Relaxed surfaces of NbAlRh4Mg4 (Cmmm)

Miller indices refer to the conventional cell with roughly a = 4.3 Å, b = 16.8 Å, c = 4.3 Å. A slab's termination, or an adsorbate's site, needn't be the most stable one. Unless it was free, the lattice is the bulk crystal's, which may come from another functional.

A (010) slab (1 Al, 4 Mg, 1 Nb and 4 Rh atoms), relaxed in RPBE:
10
Lattice="4.3981 0 0 0 4.4086 0 0 0 21.1852" pbc="T T F"
Mg 0 0 7.409
Mg 2.199 2.204 7.463
Rh 2.199 0 9.06
Rh 0 2.204 9.061
Nb 0 0 10.593
Al 2.199 2.204 10.593
Rh 2.199 0 12.125
Rh 0 2.204 12.124
Mg 2.199 2.204 13.722
Mg 0 0 13.777

A (010) slab with CO added as an adsorbate (2 Al, 1 C, 8 Mg, 2 Nb, 1 O and 8 Rh atoms), relaxed in RPBE with the first 12 atoms held:
22
Lattice="4.3981 4.4086 0 -4.3981 4.4086 0 0 0 21.1852" pbc="T T F"
Mg 0 0 6.159
Mg -2.199 2.204 6.213
Mg 2.199 2.204 6.213
Mg 0 4.409 6.159
Rh 0 2.204 7.811
Rh -2.199 4.409 7.81
Rh 2.199 4.409 7.81
Rh 0 6.613 7.811
Nb 0 0 9.343
Al -2.199 2.204 9.343
Al 2.199 2.204 9.343
Nb 0 4.409 9.343
Rh -0.012 2.204 10.873
Rh -2.199 4.396 10.874
Rh 2.199 4.421 10.874
Rh 0.012 6.613 10.873
Mg 2.199 2.204 12.438
Mg 0 0 12.515
Mg -2.199 2.205 12.523
Mg 0 4.409 12.515
C 2.198 6.595 14.769
O 2.197 6.583 15.926

A (010) slab with CO added as an adsorbate (2 Al, 1 C, 8 Mg, 2 Nb, 1 O and 8 Rh atoms), relaxed in RPBE with the first 12 atoms held:
22
Lattice="4.3981 4.4086 0 -4.3981 4.4086 0 0 0 21.1852" pbc="T T F"
Mg 0 0 6.159
Mg -2.199 2.204 6.213
Mg 2.199 2.204 6.213
Mg 0 4.409 6.159
Rh 0 2.204 7.811
Rh -2.199 4.409 7.81
Rh 2.199 4.409 7.81
Rh 0 6.613 7.811
Nb 0 0 9.343
Al -2.199 2.204 9.343
Al 2.199 2.204 9.343
Nb 0 4.409 9.343
Rh 2.199 4.414 10.801
Rh 0.027 2.233 10.93
Rh -2.197 4.423 10.879
Rh -0.013 6.608 10.905
Mg 2.244 2.25 12.54
Mg 2.158 6.59 12.512
Mg 4.334 4.379 12.558
Mg 0.056 4.465 12.597
C -0.096 2.162 13.051
O 0.708 2.862 13.857

A (010) slab with CO added as an adsorbate (2 Al, 1 C, 8 Mg, 2 Nb, 1 O and 8 Rh atoms), relaxed in RPBE with the first 12 atoms held:
22
Lattice="4.3981 4.4086 0 -4.3981 4.4086 0 0 0 21.1852" pbc="T T F"
Mg 0 0 6.159
Mg -2.199 2.204 6.213
Mg 2.199 2.204 6.213
Mg 0 4.409 6.159
Rh 0 2.204 7.811
Rh -2.199 4.409 7.81
Rh 2.199 4.409 7.81
Rh 0 6.613 7.811
Nb 0 0 9.343
Al -2.199 2.204 9.343
Al 2.199 2.204 9.343
Nb 0 4.409 9.343
Rh -2.188 4.404 10.845
Rh 2.188 4.404 10.845
Rh 0 6.623 10.883
Rh 0 2.263 10.991
Mg -2.122 6.591 12.452
Mg 2.122 6.591 12.452
Mg 0 4.482 12.586
Mg 0 8.76 12.592
C 0 2.054 13.099
O 0 2.979 14.002
